Relaxed crystal structures

NpTeSe (Immm), relaxed in r2SCAN+rVV10:
{"group": "Immm", "cell": {"a": 4.225, "b": 5.854, "c": 13.754}, "sites": [["Np", "4i", 0, 0, 0.3499], ["Te", "4g", 0, 0.2472, 0], ["Se", "4j", 0.5, 0, 0.2078]]}

HfBeZn (P63/mmc), relaxed in r2SCAN+rVV10:
{"group": "P6_3/mmc", "cell": {"a": 3.998, "c": 6.354}, "sites": [["Hf", "2a", 0, 0, 0], ["Be", "2c", "1/3", "2/3", 0.25], ["Zn", "2d", "1/3", "2/3", 0.75]]}

HfBeZn (Immm), relaxed in r2SCAN+rVV10:
{"group": "Immm", "cell": {"a": 3.986, "b": 6.329, "c": 6.994}, "sites": [["Hf", "4g", 0, 0.2523, 0], ["Be", "4i", 0, 0, 0.3423], ["Zn", "4j", 0.5, 0, 0.1746]]}

TiAsSe (Immm), relaxed in r2SCAN+rVV10:
{"group": "Immm", "cell": {"a": 3.476, "b": 5.072, "c": 12.14}, "sites": [["Ti", "4i", 0, 0, 0.3703], ["As", "4g", 0, 0.2427, 0], ["Se", "4j", 0.5, 0, 0.211]]}

TiAsS (Immm), relaxed in r2SCAN+rVV10:
{"group": "Immm", "cell": {"a": 3.416, "b": 4.965, "c": 11.779}, "sites": [["Ti", "4i", 0, 0, 0.3624], ["As", "4g", 0, 0.2415, 0], ["S", "4j", 0.5, 0, 0.2122]]}

VAs2 (Immm), relaxed in r2SCAN+rVV10:
{"group": "Immm", "cell": {"a": 3.296, "b": 4.918, "c": 11.941}, "sites": [["V", "4i", 0, 0, 0.3781], ["As", "4g", 0, 0.2413, 0], ["As", "4j", 0.5, 0, 0.2161]]}

TiAsSe (Immm), relaxed in r2SCAN:
{"group": "Immm", "cell": {"a": 3.492, "b": 5.086, "c": 12.191}, "sites": [["Ti", "4i", 0, 0, 0.3703], ["As", "4g", 0, 0.2432, 0], ["Se", "4j", 0.5, 0, 0.2116]]}

TiAsSe (C2/m), relaxed in r2SCAN+rVV10:
{"group": "C2/m", "cell": {"a": 9.322, "b": 3.397, "c": 7.697, "beta": 119.49}, "sites": [["Ti", "4i", 0.3424, 0, 0.3064], ["Se", "4i", 0.0884, 0, 0.3888], ["As", "4i", 0.6438, 0, 0.028]]}

TiAsSe (P4/nmm), relaxed in r2SCAN+rVV10:
{"group": "P4/nmm", "origin": 2, "cell": {"a": 3.725, "c": 7.587}, "sites": [["As", "2a", 0.75, 0.25, 0], ["Ti", "2c", 0.25, 0.25, 0.2585], ["Se", "2c", 0.25, 0.25, 0.6238]]}
